Relaxed crystal structures

AcMg2Bi2 (P-3m1), relaxed in r2SCAN+rVV10:
{"group": "P-3m1", "cell": {"a": 4.86, "c": 7.824}, "sites": [["Ac", "1a", 0, 0, 0], ["Mg", "2d", "1/3", "2/3", 0.6377], ["Bi", "2d", "1/3", "2/3", 0.2608]]}

SnBi2Sb2 (R-3m), relaxed in r2SCAN+rVV10:
{"group": "R-3m", "cell": {"a": 4.449, "c": 26.835}, "sites": [["Sn", "3a", 0, 0, 0], ["Sb", "6c", 0, 0, 0.3955], ["Bi", "6c", 0, 0, 0.2032]]}

Bi2Sb2Te (R-3m), relaxed in r2SCAN+rVV10:
{"group": "R-3m", "cell": {"a": 4.404, "c": 28.339}, "sites": [["Te", "3a", 0, 0, 0], ["Bi", "6c", 0, 0, 0.4045], ["Sb", "6c", 0, 0, 0.2]]}

Hg2TlBi2 (I4/mmm), relaxed in r2SCAN+rVV10:
{"group": "I4/mmm", "cell": {"a": 4.061, "c": 17.221}, "sites": [["Tl", "2a", 0, 0, 0], ["Bi", "4e", 0, 0, 0.3758], ["Hg", "4e", 0, 0, 0.1981]]}

ThMg2Bi2 (P-3m1), relaxed in r2SCAN:
{"group": "P-3m1", "cell": {"a": 4.831, "c": 7.398}, "sites": [["Th", "1a", 0, 0, 0], ["Mg", "2d", "1/3", "2/3", 0.6557], ["Bi", "2d", "1/3", "2/3", 0.2527]]}

BaAu2Bi2 (I4/mmm), relaxed in r2SCAN+rVV10:
{"group": "I4/mmm", "cell": {"a": 4.724, "c": 12.77}, "sites": [["Ba", "2a", 0, 0, 0], ["Bi", "4d", 0, 0.5, 0.25], ["Au", "4e", 0, 0, 0.3962]]}

Tl2PbBi2 (I4mm), relaxed in r2SCAN+rVV10:
{"group": "I4mm", "cell": {"a": 3.448, "c": 25.854}, "sites": [["Pb", "2a", 0, 0, 0], ["Bi", "2a", 0, 0, 0.595], ["Tl", "2a", 0, 0, 0.2002], ["Bi", "2a", 0, 0, 0.8015], ["Tl", "2a", 0, 0, 0.3981]]}

SnBi2Sb2 (P-3m1), relaxed in r2SCAN:
{"group": "P-3m1", "cell": {"a": 4.455, "c": 28.816}, "sites": [["Sn", "1a", 0, 0, 0], ["Sb", "2d", "1/3", "2/3", 0.0626], ["Sn", "2d", "1/3", "2/3", 0.8846], ["Sb", "2c", 0, 0, 0.1883], ["Bi", "2d", "1/3", "2/3", 0.243], ["Sb", "2d", "1/3", "2/3", 0.6736], ["Bi", "2c", 0, 0, 0.3804], ["Bi", "2d", "1/3", "2/3", 0.4715]]}

SnBi2Sb2 (P-3m1), no spin, relaxed in r2SCAN+rVV10:
{"group": "P-3m1", "cell": {"a": 4.441, "c": 28.166}, "sites": [["Sn", "1a", 0, 0, 0], ["Sb", "2d", "1/3", "2/3", 0.0633], ["Sn", "2d", "1/3", "2/3", 0.8827], ["Sb", "2c", 0, 0, 0.1897], ["Bi", "2d", "1/3", "2/3", 0.2458], ["Sb", "2d", "1/3", "2/3", 0.6726], ["Bi", "2c", 0, 0, 0.3828], ["Bi", "2d", "1/3", "2/3", 0.4707]]}

SnBi2Sb2 (P-3m1), relaxed in r2SCAN:
{"group": "P-3m1", "cell": {"a": 4.456, "c": 28.253}, "sites": [["Sn", "1a", 0, 0, 0], ["Sb", "2d", "1/3", "2/3", 0.0627], ["Bi", "2d", "1/3", "2/3", 0.8765], ["Sb", "2c", 0, 0, 0.1959], ["Sn", "2d", "1/3", "2/3", 0.2489], ["Sb", "2d", "1/3", "2/3", 0.6761], ["Bi", "2c", 0, 0, 0.3799], ["Bi", "2d", "1/3", "2/3", 0.4706]]}

SnBi2Sb2 (P-3m1), relaxed in r2SCAN:
{"group": "P-3m1", "cell": {"a": 4.449, "c": 27.737}, "sites": [["Sn", "1a", 0, 0, 0], ["Sb", "2d", "1/3", "2/3", 0.0637], ["Bi", "2d", "1/3", "2/3", 0.8733], ["Bi", "2c", 0, 0, 0.2035], ["Bi", "2d", "1/3", "2/3", 0.2687], ["Sb", "2d", "1/3", "2/3", 0.6563], ["Sn", "2c", 0, 0, 0.398], ["Sb", "2d", "1/3", "2/3", 0.4722]]}

SnBi2Sb2 (P3m1), no spin, relaxed in r2SCAN+rVV10:
{"group": "P3m1", "cell": {"a": 4.426, "c": 27.742}, "sites": [["Sn", "1a", 0, 0, 0], ["Sb", "1b", "1/3", "2/3", 0.0566], ["Bi", "1c", "2/3", "1/3", 0.1259], ["Sb", "1a", 0, 0, 0.1912], ["Sn", "1b", "1/3", "2/3", 0.2513], ["Sb", "1c", "2/3", "1/3", 0.3179], ["Bi", "1a", 0, 0, 0.3784], ["Bi", "1b", "1/3", "2/3", 0.4583], ["Bi", "1c", "2/3", "1/3", 0.5214], ["Sb", "1a", 0, 0, 0.5991], ["Sn", "1b", "1/3", "2/3", 0.6518], ["Sb", "1c", "2/3", "1/3", 0.726], ["Bi", "1a", 0, 0, 0.7845], ["Bi", "1b", "1/3", "2/3", 0.8702], ["Sb", "1c", "2/3", "1/3", 0.9289]]}

SnBi2Sb2 (P3m1), relaxed in r2SCAN+rVV10:
{"group": "P3m1", "cell": {"a": 4.425, "c": 27.742}, "sites": [["Sn", "1a", 0, 0, 0], ["Sb", "1b", "1/3", "2/3", 0.0566], ["Bi", "1c", "2/3", "1/3", 0.1259], ["Sb", "1a", 0, 0, 0.1912], ["Sn", "1b", "1/3", "2/3", 0.2513], ["Sb", "1c", "2/3", "1/3", 0.318], ["Bi", "1a", 0, 0, 0.3784], ["Bi", "1b", "1/3", "2/3", 0.4583], ["Bi", "1c", "2/3", "1/3", 0.5214], ["Sb", "1a", 0, 0, 0.5992], ["Sn", "1b", "1/3", "2/3", 0.6518], ["Sb", "1c", "2/3", "1/3", 0.726], ["Bi", "1a", 0, 0, 0.7845], ["Bi", "1b", "1/3", "2/3", 0.8701], ["Sb", "1c", "2/3", "1/3", 0.9288]]}
